Relaxed surfaces of Ba7KV4O16TeI (Cm)

Miller indices refer to the conventional cell with roughly a = 10.1 Å, b = 5.7 Å, c = 21.8 Å, beta = 97.7°. A slab's termination, or an adsorbate's site, needn't be the most stable one. Unless it was free, the lattice is the bulk crystal's, which may come from another functional.

A (010) slab (28 Ba, 4 I, 4 K, 64 O, 4 Te and 16 V atoms), relaxed in r2SCAN with the first 52 atoms held:
120
Lattice="10.1324 0 0 -2.9235 21.5958 0 0 0 27.2248" pbc="T T F"
Ba 8.487 0.893 12.177
O 3.504 1.302 12.177
V 5.091 1.959 12.177
O 8.196 3.492 12.177
Ba 1.907 3.627 12.177
O 4.899 3.647 12.177
V 8.489 5.185 12.177
O 0.022 5.575 12.177
Ba 5.172 6.15 12.177
K 1.957 8.632 12.177
I 5.293 9.517 12.177
Te 1.947 12.26 12.177
Ba 5.272 13.189 12.177
Ba 2.024 15.543 12.177
O 7.199 16.039 12.177
V -1.254 16.382 12.177
O 2.446 18.019 12.177
Ba 5.318 18.038 12.177
O -0.909 18.06 12.177
V 2.185 19.696 12.177
O 3.765 20.366 12.177
Ba -1.208 20.774 12.177
O 0.852 1.443 13.641
O 5.918 1.443 13.584
O 7.758 5.859 13.566
O -0.535 15.69 13.573
O 1.338 20.172 13.585
O 6.404 20.172 13.64
O 2.692 5.859 13.659
O 4.532 15.69 13.652
Ba 3.421 0.893 15.047
O 8.57 1.302 15.047
V 0.025 1.959 15.047
O 3.13 3.492 15.047
O -0.167 3.647 15.047
Ba 6.973 3.627 15.047
V 3.422 5.185 15.047
O 5.088 5.575 15.047
Ba 0.106 6.15 15.047
K 7.023 8.632 15.047
I 0.227 9.517 15.047
Te 7.013 12.26 15.047
Ba 0.206 13.189 15.047
Ba 7.09 15.543 15.047
O 2.133 16.039 15.047
V 3.813 16.382 15.047
Ba 0.252 18.038 15.047
O 7.512 18.019 15.047
O 4.157 18.06 15.047
V 7.252 19.696 15.047
O -1.302 20.366 15.047
Ba 3.858 20.774 15.047
O 4.242 16.031 7.766
O 0.831 1.653 7.968
O 2.688 5.665 7.97
O 6.338 19.944 7.984
Ba 6.494 15.711 8.895
O 2.996 18.207 9.015
O 4.028 3.409 9.096
I 0.283 9.491 9.105
V 3.344 16.521 9.079
Ba 3.002 1.062 9.238
V -0.167 2.095 9.218
O 9.587 3.776 9.179
V 3.701 5.112 9.18
O -2.371 17.872 9.215
V 7.352 19.548 9.238
O 8.431 1.299 9.348
K 6.949 9.039 9.251
O 1.846 15.68 9.315
Ba 4.174 20.624 9.269
O 5.217 5.873 9.378
Ba 0.537 6.054 9.351
Te 7.152 12.516 9.406
O -1.242 20.333 9.367
Ba 0.264 13.379 9.511
Ba 6.825 3.652 9.587
Ba 0.315 18.04 9.603
O 4.376 16.157 10.447
O 0.773 1.682 10.639
O 2.782 5.502 10.618
O 6.416 19.951 10.656
O 5.933 1.436 10.78
O 7.733 5.839 10.801
O -0.469 15.695 10.814
O 1.317 20.19 10.785
O 0.867 1.436 16.445
O 2.667 5.839 16.424
O 4.597 15.695 16.411
O 6.383 20.19 16.44
O 5.84 1.682 16.586
O 7.848 5.502 16.606
O 1.35 19.951 16.568
O -0.69 16.157 16.777
Ba 1.759 3.652 17.638
Ba 5.381 18.04 17.622
Ba 5.33 13.379 17.714
O 0.151 5.873 17.847
Te 2.086 12.516 17.819
O 3.365 1.299 17.877
Ba 5.603 6.054 17.874
O 6.913 15.68 17.91
O 3.824 20.333 17.858
Ba 8.068 1.062 17.987
V 4.899 2.095 18.007
O 4.521 3.776 18.046
V 8.767 5.112 18.044
K 1.882 9.039 17.974
O 2.695 17.872 18.01
V 2.286 19.548 17.986
Ba -0.892 20.624 17.956
O 9.094 3.409 18.129
I 5.35 9.491 18.12
V -1.722 16.521 18.146
O -2.071 18.207 18.209
Ba 1.428 15.711 18.33
O 1.271 19.944 19.24
O 5.897 1.653 19.257
O 7.755 5.665 19.255
O -0.824 16.031 19.459

A (001) slab (7 Ba, 1 I, 1 K, 16 O, 1 Te and 4 V atoms), relaxed in r2SCAN with the first 18 atoms held:
30
Lattice="5.7399 0 0 -2.8699 5.0662 0 0 0 34.9137" pbc="T T F"
Ba 0 3.129 12.457
Ba 2.87 4.948 14.811
O 1.475 2.389 14.958
O 4.265 2.389 14.958
O 0 5.057 15.307
V 2.87 1.67 15.65
O 0 0.303 17.287
O 2.87 2.014 17.328
Ba 0 3.176 17.306
V 0 0.043 18.964
O -1.462 4.261 19.44
O 1.462 4.261 19.44
O 0 1.622 19.634
Ba 2.87 1.716 20.042
Ba 0 3.421 21.757
O 2.87 3.504 22.166
O 1.407 0.852 22.307
O 4.333 0.852 22.307
K 2.87 4.855 8.237
I 0 3.134 8.584
Te 2.87 4.868 11.596
V 0 0.026 22.824
O 0 3.127 24.318
Ba 2.87 1.882 24.472
O 2.87 4.918 24.53
V 0 3.405 26.008
O 2.87 0 26.417
O -1.387 2.676 26.679
O 1.387 2.676 26.679
Ba 0 0.05 26.993

A (31-1) slab (28 Ba, 4 I, 4 K, 64 O, 4 Te and 16 V atoms), relaxed in r2SCAN with the first 52 atoms held:
120
Lattice="9.9897 0 0 3.5601 21.5993 0 0 0 27.3538" pbc="T T F"
O 1.587 3.54 11.935
O 4.958 3.696 12.001
Ba 5.171 18.092 12.102
Ba 1.735 0.946 12.233
O 6.687 1.496 12.206
V 5.055 2.012 12.197
V 1.736 5.237 12.156
O 10.158 5.913 12.218
Ba 5.096 6.203 12.191
I 5.158 9.572 12.235
Te 8.504 12.314 12.212
Ba 5.147 13.243 12.15
Ba 8.543 15.598 12.219
O 3.501 15.745 12.214
Ba 11.947 20.831 12.25
Ba 8.483 3.683 12.333
K 8.509 8.688 12.286
V 11.923 16.439 12.29
V 8.625 19.753 12.283
O 6.982 20.229 12.257
O 8.756 18.08 12.537
O 12.098 18.122 12.556
O 4.263 1.522 13.633
O 2.58 5.653 13.585
O 11.085 15.771 13.629
O 9.425 20.448 13.631
O 7.604 5.94 13.721
O 4.461 20.256 13.74
O 9.293 1.383 13.752
O 6.125 16.123 13.759
O 6.63 3.593 14.846
O 10.001 3.749 14.912
Ba 10.213 18.145 15.012
Ba 6.778 0.999 15.143
O 1.74 1.549 15.117
V 10.098 2.064 15.108
V 6.778 5.29 15.067
O 5.211 5.966 15.129
Ba 10.139 6.256 15.102
I 10.201 9.625 15.145
Te 3.557 12.367 15.122
Ba 10.19 13.295 15.06
Ba 3.596 15.651 15.13
O 8.544 15.798 15.125
Ba 3.536 3.735 15.244
K 3.562 8.74 15.196
V 6.976 16.492 15.2
V 3.678 19.806 15.193
O 12.024 20.282 15.168
Ba 7 20.884 15.16
O 3.81 18.133 15.448
O 7.151 18.175 15.466
O 6.462 16.155 7.756
O 9.269 1.652 7.973
O 7.48 5.76 7.978
O 4.545 19.918 8.06
Ba 4.219 15.757 8.818
O 6 3.48 8.894
O 0.64 3.828 9.063
V 6.46 5.137 9.147
I 10.168 9.526 9.145
V 7.364 16.587 9.088
O 7.786 18.263 9.089
V 10.269 2.15 9.2
Ba 7.114 1.185 9.297
O 1.817 1.363 9.33
Ba 9.612 6.109 9.345
K 3.639 8.608 9.27
Te 3.464 12.559 9.281
O 8.817 15.685 9.291
V 3.51 19.661 9.329
O 11.918 20.357 9.313
Ba 6.701 20.718 9.345
O 5.023 6.024 9.422
Ba 10.217 13.327 9.514
Ba 3.376 3.668 9.596
O 3.228 17.97 9.571
Ba 10.396 18.132 9.585
O 6.319 16.245 10.451
O 9.331 1.756 10.634
O 7.413 5.323 10.602
O 4.372 20.244 10.727
O 4.255 1.342 10.833
O 2.572 5.889 10.823
O 11.008 16.002 10.906
O 9.445 20.222 10.853
O 9.291 1.578 16.536
O 7.654 5.725 16.46
O 6.106 15.81 16.509
O 4.481 20.5 16.538
O 4.4 1.607 16.658
O 2.445 5.63 16.685
O 9.413 20.018 16.731
O 11.344 16.498 16.864
Ba 5.417 18.18 17.748
Ba 8.448 3.736 17.824
Ba 5.298 13.484 17.803
O 5.548 3.868 17.897
O 6.857 1.46 18.036
O 10.036 6.067 17.989
Ba 4.694 6.235 17.989
Te 8.529 12.587 17.972
O 3.817 15.777 17.991
O 6.949 20.473 18.002
Ba 2.095 1.147 18.061
V 5.279 2.17 18.064
V 1.538 5.264 18.139
Ba 11.643 20.668 18.06
O 1.159 3.567 18.193
K 8.763 9.139 18.22
V 8.477 19.684 18.179
I 5.242 9.608 18.275
V 12.374 16.703 18.266
Ba 9.235 15.805 18.363
O 8.065 18.024 18.365
O 12.829 18.355 18.482
O 4.273 1.825 19.332
O 2.571 5.794 19.346
O 9.486 20.19 19.395
O 11.444 16.143 19.528
